Relaxed structures from a DFT study of atomic H adsorbed on bare NiO(100)

They can include metastable forms and reference structures, such as a clean host or a free molecule. Learned potentials proposed many of the starting structures, and made any amorphous part.

A slab (HNi48O48, net moment 1 μB), relaxed in r2SCAN+rVV10 with the first 32 atoms held:
97
Lattice="11.7369 0 0 0 11.7369 0 0 0 21" pbc="T T F"
O 1.479 1.464 5
O 4.413 1.464 5
O 7.348 1.464 5
O 10.282 1.464 5
Ni 0.016 2.931 5.016
Ni 2.951 2.931 5.016
Ni 5.885 2.931 5.016
Ni 8.819 2.931 5.016
O 1.479 4.398 5
O 4.413 4.398 5
O 7.348 4.398 5
O 10.282 4.398 5
Ni 0.016 5.865 5.016
Ni 2.951 5.865 5.016
Ni 5.885 5.865 5.016
Ni 8.819 5.865 5.016
O 1.479 7.332 5
O 4.413 7.332 5
O 7.348 7.332 5
O 10.282 7.332 5
Ni 0.016 8.799 5.016
Ni 2.951 8.799 5.016
Ni 5.885 8.799 5.016
Ni 8.819 8.799 5.016
O 1.479 10.266 5
O 4.413 10.266 5
O 7.348 10.266 5
O 10.282 10.266 5
Ni 0.016 11.733 5.016
Ni 2.951 11.733 5.016
Ni 5.885 11.733 5.016
Ni 8.819 11.733 5.016
Ni 1.46 1.46 7.056
Ni 4.397 1.464 7.058
Ni 7.333 1.464 7.058
Ni 10.271 1.46 7.055
O 2.93 2.93 7.061
O 5.865 2.931 7.059
O 8.799 2.931 7.06
O 11.734 2.935 7.057
Ni 1.464 4.398 7.059
Ni 4.397 4.398 7.059
Ni 7.333 4.398 7.059
Ni 10.267 4.398 7.059
O 2.931 5.865 7.06
O 5.865 5.865 7.059
O 8.799 5.865 7.06
O 11.734 5.865 7.06
Ni 1.464 7.333 7.059
Ni 4.398 7.333 7.059
Ni 7.333 7.333 7.059
Ni 10.267 7.333 7.059
O 2.93 8.8 7.061
O 5.865 8.799 7.059
O 8.8 8.8 7.061
O 11.734 8.796 7.057
Ni 1.46 10.27 7.057
Ni 4.398 10.267 7.059
Ni 7.333 10.267 7.059
Ni 10.271 10.271 7.055
O 2.935 11.734 7.057
O 5.865 11.734 7.06
O 8.795 11.734 7.056
O 11.731 11.734 7.072
O 1.439 1.453 9.096
O 4.38 1.465 9.119
O 7.319 1.465 9.118
O 10.259 1.456 9.097
Ni 2.913 2.933 9.104
Ni 5.846 2.931 9.102
Ni 8.779 2.932 9.102
Ni 11.713 2.925 9.098
O 1.449 4.395 9.119
O 4.382 4.398 9.118
O 7.317 4.398 9.118
O 10.251 4.396 9.118
Ni 2.911 5.866 9.102
Ni 5.846 5.866 9.101
Ni 8.781 5.866 9.102
Ni 11.714 5.865 9.103
O 1.449 7.336 9.119
O 4.383 7.333 9.118
O 7.317 7.333 9.118
O 10.251 7.335 9.118
Ni 2.914 8.798 9.104
Ni 5.846 8.8 9.102
Ni 8.779 8.799 9.103
Ni 11.714 8.805 9.098
O 1.441 10.276 9.096
O 4.38 10.266 9.119
O 7.32 10.267 9.118
O 10.26 10.276 9.097
Ni 2.908 11.734 9.097
Ni 5.847 11.734 9.102
Ni 8.788 11.735 9.097
Ni 11.721 11.733 9.185
H 11.724 11.733 10.613

A slab (HNi48O48, net moment 1 μB), relaxed in r2SCAN+rVV10 with the first 32 atoms held:
97
Lattice="11.7369 0 0 0 11.7369 0 0 0 21" pbc="T T F"
O 1.479 1.464 5
O 4.413 1.464 5
O 7.348 1.464 5
O 10.282 1.464 5
Ni 0.016 2.931 5.016
Ni 2.951 2.931 5.016
Ni 5.885 2.931 5.016
Ni 8.819 2.931 5.016
O 1.479 4.398 5
O 4.413 4.398 5
O 7.348 4.398 5
O 10.282 4.398 5
Ni 0.016 5.865 5.016
Ni 2.951 5.865 5.016
Ni 5.885 5.865 5.016
Ni 8.819 5.865 5.016
O 1.479 7.332 5
O 4.413 7.332 5
O 7.348 7.332 5
O 10.282 7.332 5
Ni 0.016 8.799 5.016
Ni 2.951 8.799 5.016
Ni 5.885 8.799 5.016
Ni 8.819 8.799 5.016
O 1.479 10.266 5
O 4.413 10.266 5
O 7.348 10.266 5
O 10.282 10.266 5
Ni 0.016 11.733 5.016
Ni 2.951 11.733 5.016
Ni 5.885 11.733 5.016
Ni 8.819 11.733 5.016
O 0.014 0.012 7.038
Ni 1.44 1.462 7.022
O 0.015 2.915 7.044
O 2.905 0.027 7.107
Ni 4.394 1.464 7.068
Ni 7.337 1.464 7.056
Ni 10.282 1.463 7.067
O 2.904 2.9 7.107
O 5.861 2.93 7.062
O 8.801 2.931 7.061
Ni 1.457 4.388 7.072
Ni 4.396 4.396 7.053
Ni 7.336 4.398 7.057
Ni 10.276 4.389 7.057
O 0.001 5.863 7.062
O 2.932 5.86 7.063
O 5.864 5.863 7.058
O 8.802 5.864 7.057
Ni 1.464 7.332 7.058
Ni 4.398 7.332 7.057
Ni 7.335 7.332 7.054
Ni 10.27 7.332 7.058
O 0.001 8.801 7.063
O 2.932 8.805 7.063
O 5.864 8.801 7.058
O 8.802 8.8 7.057
Ni 1.456 10.277 7.073
Ni 4.396 10.268 7.053
Ni 7.336 10.267 7.057
Ni 10.277 10.275 7.058
O 5.861 11.734 7.061
O 8.801 11.733 7.061
O 4.387 1.464 9.143
O 7.321 1.464 9.118
O 10.251 1.465 9.123
Ni 5.867 2.931 9.103
Ni 8.787 2.93 9.102
Ni 2.973 2.986 9.132
O 1.463 4.392 9.142
O 4.4 4.409 9.114
O 7.32 4.399 9.117
O 10.24 4.417 9.11
Ni 2.913 5.876 9.104
Ni 5.857 5.87 9.099
Ni 8.783 5.869 9.099
Ni 11.716 5.868 9.108
O 1.45 7.332 9.12
O 4.388 7.332 9.118
O 7.32 7.332 9.114
O 10.256 7.332 9.117
Ni 2.913 8.789 9.104
Ni 5.857 8.794 9.099
Ni 8.783 8.796 9.099
Ni 11.716 8.798 9.109
O 10.239 10.247 9.11
O 1.465 10.272 9.142
O 4.4 10.256 9.114
O 7.32 10.266 9.117
Ni 2.973 11.679 9.132
Ni 5.867 11.733 9.103
Ni 8.789 11.734 9.102
Ni 11.669 2.972 9.202
Ni 11.671 11.693 9.212
O 1.481 1.466 9.537
H 1.399 1.461 10.507
